Relaxed crystal structures

Ca3Au4 (R-3), relaxed in r2SCAN:
{"group": "R-3", "cell": {"a": 13.765, "c": 5.932}, "sites": [["Ca", "18f", 0.0456, 0.2089, 0.2373], ["Au", "3a", 0, 0, 0], ["Au", "3b", 0, 0, 0.5], ["Au", "18f", 0.0544, 0.444, 0.39]]}

Sn3As4 (R-3), relaxed in r2SCAN:
{"group": "R-3", "cell": {"a": 10.684, "c": 9.869}, "sites": [["As", "3a", 0, 0, 0], ["As", "3b", 0, 0, 0.5], ["Sn", "18f", 0.4273, 0.1406, -0.0009], ["As", "18f", 0.4352, 0.1475, 0.4967]]}

Sn6GeAs7 (R-3), relaxed in r2SCAN:
{"group": "R-3", "cell": {"a": 10.676, "c": 9.85}, "sites": [["Ge", "3a", 0, 0, 0], ["As", "3b", 0, 0, 0.5], ["Sn", "18f", 0.4267, 0.1397, -0.0018], ["As", "18f", 0.435, 0.1475, 0.4964]]}

Zn3Ga4 (R-3), relaxed in r2SCAN:
{"group": "R-3", "cell": {"a": 7.402, "c": 14.291}, "sites": [["Ga", "3a", 0, 0, 0], ["Ga", "3b", 0, 0, 0.5], ["Zn", "18f", 0.4303, 0.1437, -0.0015], ["Ga", "18f", 0.4279, 0.1399, 0.5044]]}

NaSn6As7 (R-3), relaxed in r2SCAN:
{"group": "R-3", "cell": {"a": 10.779, "c": 9.866}, "sites": [["Na", "3a", 0, 0, 0], ["As", "3b", 0, 0, 0.5], ["Sn", "18f", 0.4246, 0.14, -0.0029], ["As", "18f", 0.4202, 0.1346, 0.5041]]}

Pb6SnAs7 (R-3), relaxed in r2SCAN:
{"group": "R-3", "cell": {"a": 11.084, "c": 10.241}, "sites": [["Sn", "3a", 0, 0, 0], ["As", "3b", 0, 0, 0.5], ["Pb", "18f", 0.4281, 0.1423, -0.0005], ["As", "18f", 0.4386, 0.1503, 0.4949]]}

Sn7As6Te (R-3), relaxed in r2SCAN:
{"group": "R-3", "cell": {"a": 10.928, "c": 10.071}, "sites": [["Sn", "3a", 0, 0, 0], ["Te", "3b", 0, 0, 0.5], ["Sn", "18f", 0.4141, 0.1324, 0.0058], ["As", "18f", 0.4302, 0.1468, 0.5035]]}

Ge7AsTe6 (R-3), relaxed in revTPSS:
{"group": "R-3", "cell": {"a": 10.939, "c": 10.061}, "sites": [["Ge", "3a", 0, 0, 0], ["As", "3b", 0, 0, 0.5], ["Ge", "18f", 0.4479, 0.1556, -0.0087], ["Te", "18f", 0.4273, 0.1394, 0.498]]}

Zn3GaAl3 (R-3), relaxed in r2SCAN:
{"group": "R-3", "cell": {"a": 7.473, "c": 13.444}, "sites": [["Ga", "3a", 0, 0, 0], ["Ga", "3b", 0, 0, 0.5], ["Zn", "18f", 0.4289, 0.1401, 0.001], ["Al", "18f", 0.4273, 0.1412, 0.5018]]}

Au3Be4 (R-3), relaxed in revTPSS:
{"group": "R-3", "cell": {"a": 10.817, "c": 5.012}, "sites": [["Au", "18f", 0.0418, 0.2252, 0.1932], ["Be", "3a", 0, 0, 0], ["Be", "3b", 0, 0, 0.5], ["Be", "18f", 0.0906, 0.4719, 0.3407]]}

MgIn6Te7 (R-3), relaxed in r2SCAN:
{"group": "R-3", "cell": {"a": 11.59, "c": 10.753}, "sites": [["Mg", "3a", 0, 0, 0], ["Te", "3b", 0, 0, 0.5], ["In", "18f", 0.4286, 0.1423, 0.0014], ["Te", "18f", 0.4337, 0.1477, 0.4945]]}

ScPb6As7 (R-3), relaxed in revTPSS:
{"group": "R-3", "cell": {"a": 11.005, "c": 10.187}, "sites": [["Sc", "3a", 0, 0, 0], ["As", "3b", 0, 0, 0.5], ["Pb", "18f", 0.4231, 0.1335, -0.0054], ["As", "18f", 0.4463, 0.1541, 0.4936]]}

Sn6SbAs7 (R-3), relaxed in r2SCAN:
{"group": "R-3", "cell": {"a": 10.774, "c": 9.984}, "sites": [["Sb", "3a", 0, 0, 0], ["As", "3b", 0, 0, 0.5], ["Sn", "18f", 0.429, 0.1438, 0.0007], ["As", "18f", 0.4284, 0.1427, 0.5005]]}
